Relaxed crystal structures

MgBeSi2As4 (I-4), relaxed in HSE06:
{"group": "I-4", "cell": {"a": 5.574, "c": 10.881}, "sites": [["Mg", "2a", 0, 0, 0], ["Be", "2c", 0, 0.5, 0.25], ["Si", "2b", 0, 0, 0.5], ["Si", "2d", 0, 0.5, 0.75], ["As", "8g", 0.2293, 0.2408, 0.3661]]}

Li2MgTiO4 (I-4m2), relaxed in HSE06:
{"group": "I-4m2", "cell": {"a": 4.014, "c": 8.792}, "sites": [["Li", "2a", 0, 0, 0], ["Li", "2c", 0, 0.5, 0.25], ["Mg", "2b", 0, 0, 0.5], ["Ti", "2d", 0, 0.5, 0.75], ["O", "4e", 0, 0, 0.2592], ["O", "4f", 0, 0.5, 0.5338]]}

Li2MgTiO4 (C2), relaxed in HSE06:
{"group": "C2", "cell": {"a": 5.697, "b": 5.701, "c": 5.225, "beta": 122.99}, "sites": [["Li", "2a", 0, 0, 0], ["Li", "2b", 0, 0.2545, 0.5], ["Mg", "2a", 0, 0.4992, 0], ["Ti", "2b", 0, 0.7674, 0.5], ["O", "4c", 0.2551, 0.9975, 0.5179], ["O", "4c", 0.2834, 0.2472, 0.0669]]}

MgHgZn2S4 (I-42m), relaxed in HSE06:
{"group": "I-42m", "cell": {"a": 5.571, "c": 11.341}, "sites": [["Mg", "2a", 0, 0, 0], ["Hg", "2b", 0, 0, 0.5], ["Zn", "4d", 0, 0.5, 0.25], ["S", "8i", 0.2414, 0.2414, 0.1347]]}

MgHgZn2S4 (I-4), relaxed in HSE06:
{"group": "I-4", "cell": {"a": 5.626, "c": 11.106}, "sites": [["Mg", "2a", 0, 0, 0], ["Hg", "2c", 0, 0.5, 0.25], ["Zn", "2b", 0, 0, 0.5], ["Zn", "2d", 0, 0.5, 0.75], ["S", "8g", 0.2584, 0.2274, 0.3788]]}

MgPtAu2O4 (P2/m), relaxed in HSE06:
{"group": "P2/m", "cell": {"a": 5.398, "b": 3.112, "c": 6.339, "beta": 106.74}, "sites": [["Mg", "1a", 0, 0, 0], ["Pt", "1e", 0.5, 0.5, 0], ["Au", "1f", 0, 0.5, 0.5], ["Au", "1g", 0.5, 0, 0.5], ["O", "2m", 0.4011, 0, 0.1611], ["O", "2n", 0.1198, 0.5, 0.8368]]}

MgPtAu2O4 (C2/m), relaxed in HSE06:
{"group": "C2/m", "cell": {"a": 12.264, "b": 3.11, "c": 5.414, "beta": 98.53}, "sites": [["Mg", "2a", 0, 0, 0], ["Pt", "2d", 0, 0.5, 0.5], ["Au", "4i", 0.2525, 0, 0.7403], ["O", "4i", 0.0816, 0, 0.6806], ["O", "4i", 0.4199, 0, 0.7988]]}

MgGa2SiN4 (I-42m), relaxed in HSE06:
{"group": "I-42m", "cell": {"a": 4.537, "c": 8.5}, "sites": [["Mg", "2a", 0, 0, 0], ["Ga", "4d", 0, 0.5, 0.25], ["Si", "2b", 0, 0, 0.5], ["N", "8i", 0.2209, 0.2209, 0.3792]]}

MgGa2SiN4 (Pmn21), relaxed in HSE06:
{"group": "Pmn2_1", "cell": {"a": 6.402, "b": 5.387, "c": 5.086}, "sites": [["Ga", "4b", 0.2484, 0.33, 0], ["Mg", "2a", 0, 0.1597, 0.4925], ["Si", "2a", 0, 0.8215, 0.0015], ["N", "2a", 0, 0.8029, 0.3444], ["N", "2a", 0, 0.1351, 0.9058], ["N", "4b", 0.2776, 0.3281, 0.3822]]}
